Relaxed surfaces of GeCu7 (P-6m2)

Miller indices refer to the conventional cell with roughly a = 5.1 Å, c = 4.2 Å. A slab's termination, or an adsorbate's site, needn't be the most stable one. Unless it was free, the lattice is the bulk crystal's, which may come from another functional.

A (10-10) slab (14 Cu and 2 Ge atoms), relaxed in r2SCAN with the first 8 atoms held:
16
Lattice="4.1867 0 0 0 5.115 0 0 0 21.5259" pbc="T T F"
Cu 2.093 0 5.888
Cu 2.093 2.557 5.911
Cu 0 1.285 6.5
Cu 0 3.829 6.5
Cu 2.093 1.292 8.027
Cu 2.093 3.823 8.027
Ge 0 0 8.773
Cu 0 2.557 8.776
Cu 2.093 0 10.282
Cu 2.093 2.557 10.258
Cu 0 1.286 10.967
Cu 0 3.829 10.967
Cu 2.093 1.289 12.493
Cu 2.093 3.826 12.493
Cu 0 0 13.084
Ge 0 2.557 13.179

A (10-10) slab with H added as an adsorbate (28 Cu, 4 Ge and 1 H atoms), relaxed in r2SCAN with the first 16 atoms held:
33
Lattice="4.1867 5.115 0 -4.1867 5.115 0 0 0 21.5259" pbc="T T F"
Ge 0 2.557 5.832
Ge 0 7.672 5.832
Cu 0 0 5.921
Cu 0 5.115 5.921
Cu -2.093 3.827 6.535
Cu 2.093 3.827 6.535
Cu -2.093 6.403 6.535
Cu 2.093 6.403 6.535
Cu 0 1.281 8.039
Cu 0 3.834 8.039
Cu 0 6.396 8.039
Cu 0 8.949 8.039
Cu -2.093 2.557 8.776
Cu 2.093 2.557 8.776
Cu -2.093 5.115 8.76
Cu 2.093 5.115 8.76
Ge 0.006 5.11 10.223
Ge -0.002 0.008 10.25
Cu -0.005 2.55 10.288
Cu 0 7.669 10.263
Cu -2.119 3.838 11.01
Cu 2.067 3.811 11.008
Cu -2.085 6.4 10.958
Cu 2.105 6.401 11
Cu -0.073 3.856 12.516
Cu -0.027 6.387 12.507
Cu -0.077 8.905 12.512
Cu -0.053 1.276 12.573
Cu 2.03 2.539 13.127
Cu 2.029 5.1 13.125
Cu 2.03 7.673 13.101
Cu -2.151 5.101 13.167
H -3.078 6.381 13.829

A (10-10) slab with H added as an adsorbate (28 Cu, 4 Ge and 1 H atoms), relaxed in r2SCAN with the first 16 atoms held:
33
Lattice="4.1867 5.115 0 -4.1867 5.115 0 0 0 21.5259" pbc="T T F"
Ge 0 2.557 5.832
Ge 0 7.672 5.832
Cu 0 0 5.921
Cu 0 5.115 5.921
Cu -2.093 3.827 6.535
Cu 2.093 3.827 6.535
Cu -2.093 6.403 6.535
Cu 2.093 6.403 6.535
Cu 0 1.281 8.039
Cu 0 3.834 8.039
Cu 0 6.396 8.039
Cu 0 8.949 8.039
Cu -2.093 2.557 8.776
Cu 2.093 2.557 8.776
Cu -2.093 5.115 8.76
Cu 2.093 5.115 8.76
Ge 0 0 10.23
Ge -0.002 5.115 10.216
Cu -0.002 2.541 10.301
Cu -0.002 7.689 10.301
Cu -2.086 3.832 10.993
Cu 2.092 3.831 10.983
Cu -2.086 6.398 10.993
Cu 2.092 6.399 10.983
Cu 0.042 3.845 12.532
Cu 0.042 6.385 12.532
Cu 0.038 1.285 12.571
Cu 0.038 8.945 12.571
Cu -2.057 2.567 13.08
Cu -2.019 5.115 13.134
Cu -2.057 7.663 13.08
Cu 2.124 5.115 13.158
H 3.799 5.115 13.642

A (10-10) slab with H added as an adsorbate (28 Cu, 4 Ge and 1 H atoms), relaxed in r2SCAN with the first 16 atoms held:
33
Lattice="4.1867 5.115 0 -4.1867 5.115 0 0 0 21.5259" pbc="T T F"
Cu -2.093 2.557 5.911
Cu 2.093 2.557 5.911
Cu -2.093 5.115 5.888
Cu 2.093 5.115 5.888
Cu 0 1.285 6.5
Cu 0 3.829 6.5
Cu 0 6.4 6.5
Cu 0 8.944 6.5
Cu -2.093 3.823 8.027
Cu 2.093 3.823 8.027
Cu -2.093 6.407 8.027
Cu 2.093 6.407 8.027
Ge 0 0 8.773
Cu 0 2.557 8.776
Ge 0 5.115 8.773
Cu 0 7.672 8.776
Cu 2.096 2.568 10.286
Cu -2.088 5.115 10.279
Cu 2.091 5.115 10.266
Cu 2.096 7.662 10.286
Cu 0.004 1.275 10.962
Cu 0.001 3.834 10.965
Cu 0.001 6.396 10.965
Cu 0.004 8.955 10.962
Cu -2.122 3.843 12.515
Cu 2.086 3.818 12.538
Cu -2.122 6.387 12.515
Cu 2.086 6.412 12.538
Ge -0.004 2.576 13.146
Cu -0.027 5.115 13.098
Cu 4.143 5.115 13.142
Ge -0.004 7.654 13.146
H 2.43 5.115 13.59

A (10-10) slab with S added as an adsorbate (28 Cu, 4 Ge and 1 S atoms), relaxed in r2SCAN with the first 16 atoms held:
33
Lattice="4.1867 5.115 0 -4.1867 5.115 0 0 0 21.5259" pbc="T T F"
Ge 0 2.557 5.832
Ge 0 7.672 5.832
Cu 0 0 5.921
Cu 0 5.115 5.921
Cu -2.093 3.827 6.535
Cu 2.093 3.827 6.535
Cu -2.093 6.403 6.535
Cu 2.093 6.403 6.535
Cu 0 1.281 8.039
Cu 0 3.834 8.039
Cu 0 6.396 8.039
Cu 0 8.949 8.039
Cu -2.093 2.557 8.776
Cu 2.093 2.557 8.776
Cu -2.093 5.115 8.76
Cu 2.093 5.115 8.76
Ge 0 5.115 10.212
Ge 0 0 10.256
Cu 0 2.538 10.285
Cu 0 7.692 10.285
Cu -2.072 3.83 11.003
Cu 2.072 3.83 11.003
Cu -2.072 6.399 11.003
Cu 2.072 6.399 11.003
Cu 0 1.402 12.52
Cu 0 3.899 12.534
Cu 0 6.331 12.534
Cu 0 8.828 12.52
Cu -2.093 2.557 13.1
Cu 2.093 2.557 13.1
Cu -2.108 5.115 13.24
Cu 2.108 5.115 13.24
S 0 0 14.289

A (10-10) slab with S added as an adsorbate (28 Cu, 4 Ge and 1 S atoms), relaxed in r2SCAN with the first 16 atoms held:
33
Lattice="4.1867 5.115 0 -4.1867 5.115 0 0 0 21.5259" pbc="T T F"
Ge 0 2.557 5.832
Ge 0 7.672 5.832
Cu 0 0 5.921
Cu 0 5.115 5.921
Cu -2.093 3.827 6.535
Cu 2.093 3.827 6.535
Cu -2.093 6.403 6.535
Cu 2.093 6.403 6.535
Cu 0 1.281 8.039
Cu 0 3.834 8.039
Cu 0 6.396 8.039
Cu 0 8.949 8.039
Cu -2.093 2.557 8.776
Cu 2.093 2.557 8.776
Cu -2.093 5.115 8.76
Cu 2.093 5.115 8.76
Ge 0 0.025 10.239
Ge 0 5.09 10.239
Cu 0 7.672 10.24
Cu 0 2.557 10.266
Cu -2.124 3.818 10.998
Cu 2.124 3.818 10.998
Cu -2.063 6.412 10.998
Cu 2.063 6.412 10.998
Cu 0 1.166 12.464
Cu 0 3.949 12.464
Cu 0 6.465 12.524
Cu 0 8.88 12.524
Cu -2.093 5.115 13.119
Cu 2.093 5.115 13.119
Cu -2.055 2.557 13.186
Cu 2.055 2.557 13.186
S 0 2.557 14.249

A (10-10) slab with S added as an adsorbate (28 Cu, 4 Ge and 1 S atoms), relaxed in r2SCAN with the first 16 atoms held:
33
Lattice="4.1867 5.115 0 -4.1867 5.115 0 0 0 21.5259" pbc="T T F"
Ge 0 2.557 5.832
Ge 0 7.672 5.832
Cu 0 0 5.921
Cu 0 5.115 5.921
Cu -2.093 3.827 6.535
Cu 2.093 3.827 6.535
Cu -2.093 6.403 6.535
Cu 2.093 6.403 6.535
Cu 0 1.281 8.039
Cu 0 3.834 8.039
Cu 0 6.396 8.039
Cu 0 8.949 8.039
Cu -2.093 2.557 8.776
Cu 2.093 2.557 8.776
Cu -2.093 5.115 8.76
Cu 2.093 5.115 8.76
Ge -4.177 5.118 10.238
Ge -0.003 5.1 10.227
Cu 0.004 2.546 10.258
Cu -0.005 7.662 10.264
Cu -2.095 3.83 11.017
Cu 2.095 3.806 11.024
Cu -2.092 6.405 11.009
Cu 2.086 6.393 10.97
Cu -0.071 1.233 12.486
Cu -0.037 3.833 12.488
Cu -0.003 6.364 12.496
Cu -0.045 8.88 12.494
Cu 2.04 5.096 13.132
Cu 2.056 7.634 13.096
Cu 2.083 2.578 13.2
Cu -2.088 5.013 13.233
S 0.896 1.243 14.482
